Relaxed structures: AuTeSe

One point defect at a time was put into AuTeSe: Au-on-Se antisite; Au vacancy (4-fold site). The perfect cell has 24 atoms. Its lattice was held, and the atoms relaxed.

AuTeSe (P2/c), relaxed in r2SCAN:
{"group": "P2/c", "cell": {"a": 8.576, "b": 4.432, "c": 9.857, "beta": 124.56}, "sites": [["Au", "2a", 0, 0, 0], ["Au", "2f", 0.5, 0.4478, 0.25], ["Se", "4g", 0.1938, 0.3851, 0.964], ["Te", "4g", 0.3101, 0.0465, 0.8101]]}

AuTeSe (P2/c), relaxed in PBEsol:
{"group": "P2/c", "cell": {"a": 8.457, "b": 4.197, "c": 9.749, "beta": 124.34}, "sites": [["Au", "2a", 0, 0, 0], ["Au", "2f", 0.5, 0.4772, 0.25], ["Se", "4g", 0.1893, 0.4181, 0.9593], ["Te", "4g", 0.3163, 0.0237, 0.8125]]}

A neutral Au-on-Se antisite in AuTeSe (P2/c), 24-atom cell, relaxed in r2SCAN:
24
Lattice="0 -8.8642 0 8.5762 0 -0.0287 3.0113 4.4321 8.107" pbc="T T T"
Au 8.486 -4.526 -0.01
Se 6.784 -7.187 0.255
Se 6.763 -2.714 0.501
Te 4.888 0.447 1.532
Te 4.791 -4.056 1.575
Au 2.853 -6.494 2.016
Au 2.97 -1.995 2.057
Te 9.29 -4.81 2.542
Te 1.021 -0.143 2.472
Au 7.718 -6.775 3.416
Se 7.561 -2.689 3.772
Au 5.869 0.221 3.98
Au 5.741 -4.424 4.062
Se 3.931 -6.222 4.362
Se 3.893 -1.661 4.398
Te 2.096 -4.782 5.6
Te 10.5 -0.303 5.578
Au 8.685 -2.444 6.041
Au 8.722 2.236 6.094
Te 6.903 0.269 6.392
Te 6.846 -4.469 6.505
Se 4.751 -1.82 7.849
Se 4.902 2.452 7.868
Au 3.087 4.274 8.082

A neutral Au-on-Se antisite in AuTeSe (P2/c), 24-atom cell, relaxed in PBEsol:
24
Lattice="0 -8.3939 0 8.4569 0 -0.0208 2.9767 4.1969 8.0425" pbc="T T T"
Se 6.691 -6.643 0.319
Se 6.683 -2.434 0.528
Te 4.739 -4.001 1.533
Te 4.852 0.257 1.509
Au 2.841 -6.251 1.995
Au 2.893 -1.987 2.028
Te 0.965 -0.065 2.514
Te 9.205 -4.467 2.558
Au 7.549 -6.41 3.401
Se 7.506 -2.403 3.638
Au 5.695 -4.186 4.025
Au 5.744 0.081 3.994
Se 3.888 -5.984 4.345
Se 3.861 -1.752 4.351
Te 10.47 -4.385 5.52
Te 10.361 -0.092 5.531
Au 8.568 -2.181 5.995
Au 8.578 2.099 6.056
Te 6.766 0.1 6.435
Te 6.768 -4.229 6.474
Se 4.736 -1.825 7.722
Se 4.798 2.254 7.771
Au 11.427 -0.003 8.021
Au 3.051 4.142 8.018

A neutral Au vacancy (4-fold site) in AuTeSe (P2/c), 24-atom cell, relaxed in r2SCAN:
{"group": "P-1", "cell": {"a": 8.576, "b": 8.864, "c": 9.718, "alpha": 117.13, "beta": 107.88, "gamma": 90.0}, "sites": [["Au", "1f", 0.5, 0, 0.5], ["Au", "2i", 0.004, 0.2554, 0.0037], ["Au", "2i", 0.2382, 0.8469, 0.746], ["Au", "2i", 0.2484, 0.3453, 0.7498], ["Se", "2i", 0.2203, 0.9521, 0.0273], ["Se", "2i", 0.23, 0.4581, 0.0322], ["Se", "2i", 0.2673, 0.6962, 0.4643], ["Se", "2i", 0.279, 0.1783, 0.4652], ["Te", "2i", 0.0037, 0.9438, 0.312], ["Te", "2i", 0.0097, 0.4597, 0.3183], ["Te", "2i", 0.4836, 0.657, 0.8167], ["Te", "2i", 0.4953, 0.1663, 0.8458]]}

A neutral Au vacancy (4-fold site) in AuTeSe (P2/c), 24-atom cell, relaxed in PBEsol:
{"group": "P-1", "cell": {"a": 8.394, "b": 8.457, "c": 9.548, "alpha": 108.04, "beta": 116.08, "gamma": 90.0}, "sites": [["Au", "1h", 0.5, 0.5, 0.5], ["Au", "2i", 0.1366, 0.7465, 0.2503], ["Au", "2i", 0.2462, 0.9996, 0.9972], ["Au", "2i", 0.3653, 0.2431, 0.7461], ["Se", "2i", 0.0216, 0.7635, 0.9575], ["Se", "2i", 0.2204, 0.2443, 0.4548], ["Se", "2i", 0.3125, 0.7233, 0.5399], ["Se", "2i", 0.4773, 0.228, 0.0331], ["Te", "2i", 0.0734, 0.0042, 0.6864], ["Te", "2i", 0.1384, 0.4983, 0.8027], ["Te", "2i", 0.3482, 0.506, 0.1782], ["Te", "2i", 0.4129, 0.002, 0.3119]]}
